Relaxed surfaces of YNiSiAl (Cmcm)

Miller indices refer to the conventional cell with roughly a = 4.0 Å, b = 17.0 Å, c = 4.0 Å. A slab's termination, or an adsorbate's site, needn't be the most stable one. Unless it was free, the lattice is the bulk crystal's, which may come from another functional.

A (131) slab (10 Al, 10 Ni, 10 Si and 10 Y atoms), relaxed in r2SCAN:
40
Lattice="5.6918 0 0 1.3192 9.4818 0 0 0 26.7843" pbc="T T F"
Ni 4.999 4.587 8.011
Si 6.453 8.355 8.017
Al 0.779 2.726 8.299
Al 3.632 2.693 8.273
Y 2.084 5.684 8.275
Si 4.923 6.699 8.602
Y 3.535 9.347 8.559
Ni 5.066 0.889 8.884
Ni 2.252 3.43 10.117
Si 3.609 7.195 10.593
Y 5.075 4.417 10.698
Al 0.837 1.527 10.794
Al 3.7 1.531 10.806
Y 6.443 8.149 11.025
Si 2.234 5.359 11.225
Ni 3.615 9.189 11.512
Ni 5.149 2.102 12.686
Si 6.511 5.941 13.082
Y 2.302 3.114 13.192
Al 0.896 0.263 13.392
Al 3.753 0.255 13.392
Y 3.667 6.886 13.592
Si 5.15 4.059 13.703
Ni 6.511 7.898 14.098
Ni 2.354 0.811 15.273
Si 3.735 4.641 15.559
Y 5.218 1.851 15.759
Al 2.269 8.469 15.979
Al 5.132 8.473 15.991
Y 0.894 5.583 16.086
Si 2.36 2.805 16.192
Ni 3.716 6.57 16.667
Ni 6.595 9.111 17.901
Y 2.434 0.653 18.225
Si 1.045 3.301 18.182
Y 3.885 4.316 18.509
Al 2.336 7.307 18.512
Al 5.19 7.274 18.485
Si 5.208 1.645 18.768
Ni 0.97 5.412 18.773

A (001) slab (6 Al, 6 Ni, 6 Si and 6 Y atoms), relaxed in r2SCAN:
24
Lattice="4.0734 0 0 2.0367 8.4671 0 0 0 25.2387" pbc="T T F"
Si 2.037 0.56 7.675
Ni 2.037 2.845 7.664
Al 4.073 4.17 7.677
Y 2.037 6.804 7.807
Y 4.073 1.708 9.598
Al 2.037 4.234 9.618
Ni 4.073 5.617 9.571
Si 4.073 7.834 9.689
Ni 2.037 2.898 11.636
Al 4.073 4.224 11.584
Y 2.037 6.697 11.64
Si 2.037 0.697 11.661
Y 4.073 1.77 13.599
Ni 4.073 5.569 13.603
Si 4.073 7.77 13.577
Al 2.037 4.243 13.655
Si 2.037 0.633 15.55
Al 4.073 4.233 15.62
Y 2.037 6.759 15.641
Ni 2.037 2.85 15.667
Y 4.073 1.663 17.431
Al 2.037 4.297 17.561
Ni 4.073 5.622 17.575
Si 4.073 7.907 17.564

A (111) slab (16 Al, 16 Ni, 16 Si and 16 Y atoms), relaxed in r2SCAN:
64
Lattice="5.6918 0 0 2.7767 17.1715 0 0 0 26.5256" pbc="T T F"
Al 0.821 3.756 7.743
Al 3.652 3.756 7.739
Si 7.913 17.064 8.506
Si 3.645 8.839 8.571
Y 2.241 1.017 8.707
Ni 5.078 2.108 8.689
Y 6.462 9.849 8.845
Ni 3.628 11.025 8.922
Ni 2.238 5.018 9.177
Ni 6.492 13.334 9.334
Y 5.035 6.149 9.453
Si 2.205 7.224 9.552
Y 3.584 14.525 9.554
Si 6.435 15.565 9.56
Al 0.841 3.329 10.373
Al 3.698 3.34 10.381
Al 2.245 11.919 10.586
Al 5.065 11.924 10.577
Si 6.553 8.208 11.33
Si 5.08 16.703 11.259
Y 5.125 0.638 11.396
Ni 2.306 1.728 11.548
Y 3.676 9.246 11.555
Ni 6.527 10.359 11.731
Ni 5.147 4.465 11.987
Y 2.292 5.579 12.162
Ni 3.682 13.026 12.185
Y 6.523 14.161 12.309
Si 5.115 6.633 12.41
Si 3.684 15.192 12.464
Al 0.913 2.884 13.157
Al 3.746 2.879 13.167
Al 2.279 11.46 13.368
Al 5.138 11.464 13.359
Si 3.769 7.71 14.116
Si 7.976 16.323 14.062
Y 2.361 0.182 14.217
Ni 5.202 1.318 14.341
Y 6.592 8.764 14.363
Ni 3.736 9.878 14.539
Ni 2.357 3.984 14.794
Y 5.208 5.097 14.971
Ni 6.578 12.615 14.977
Y 3.759 13.705 15.13
Si 2.331 6.135 15.196
Si 6.58 14.811 15.267
Al 0.947 2.424 15.939
Al 3.819 2.419 15.948
Al 5.185 11.003 16.145
Al 2.351 11.014 16.153
Si 6.679 7.12 16.973
Si 5.226 15.95 16.965
Y 8.076 16.99 16.971
Y 3.849 8.194 17.073
Ni 2.392 1.009 17.192
Ni 6.645 9.326 17.349
Ni 5.256 3.318 17.604
Y 2.421 4.494 17.681
Ni 3.806 12.235 17.836
Y 6.643 13.326 17.819
Si 5.238 5.504 17.955
Si 3.748 14.45 18.02
Al 2.37 10.587 18.783
Al 5.232 10.587 18.786

A (101) slab (16 Al, 16 Ni, 16 Si and 16 Y atoms), relaxed in r2SCAN:
64
Lattice="5.6918 0 0 0 16.9341 0 0 0 25.2577" pbc="T T F"
Al 2.116 4.239 7.671
Al 4.962 4.228 7.671
Si 4.954 9.425 7.749
Ni 4.97 11.648 7.75
Ni 2.124 13.753 7.75
Si 2.108 15.976 7.749
Y 2.144 10.422 7.829
Y 4.989 14.979 7.829
Si 3.557 0.513 8.935
Ni 3.536 2.749 8.875
Ni 0.69 5.718 8.875
Si 0.711 7.954 8.935
Y 0.732 1.586 8.998
Y 3.577 6.881 8.998
Al 0.682 12.701 9.285
Al 3.528 12.7 9.285
Al 2.069 4.229 10.327
Al 4.915 4.239 10.327
Si 2.051 9.192 10.553
Y 4.932 10.232 10.643
Y 2.087 15.17 10.643
Si 4.897 16.209 10.553
Ni 2.081 11.372 10.674
Ni 4.927 14.03 10.674
Ni 0.614 2.858 11.742
Ni 3.46 5.609 11.742
Y 3.469 1.743 11.758
Y 0.623 6.724 11.758
Si 0.647 0.658 11.858
Si 3.493 7.809 11.858
Al 0.629 12.697 12.111
Al 3.475 12.704 12.111
Al 2.01 4.237 13.147
Al 4.856 4.23 13.147
Si 4.837 9.125 13.4
Si 1.991 16.276 13.4
Y 2.016 10.21 13.499
Ni 4.87 11.325 13.515
Ni 2.024 14.076 13.515
Y 4.862 15.191 13.499
Y 0.552 1.764 14.615
Ni 3.403 2.905 14.584
Ni 0.558 5.562 14.584
Y 3.398 6.703 14.615
Si 3.433 0.725 14.705
Si 0.587 7.742 14.705
Al 0.57 12.706 14.931
Al 3.415 12.696 14.931
Al 1.956 4.233 15.973
Al 4.802 4.234 15.973
Si 1.927 8.98 16.323
Y 4.753 10.053 16.26
Y 1.907 15.348 16.26
Si 4.773 16.422 16.323
Ni 1.948 11.216 16.383
Ni 4.794 14.185 16.383
Y 3.341 1.955 17.429
Y 0.495 6.512 17.429
Si 0.53 0.958 17.508
Ni 0.514 3.181 17.508
Ni 3.36 5.286 17.508
Si 3.376 7.509 17.508
Al 0.522 12.695 17.586
Al 3.368 12.707 17.586
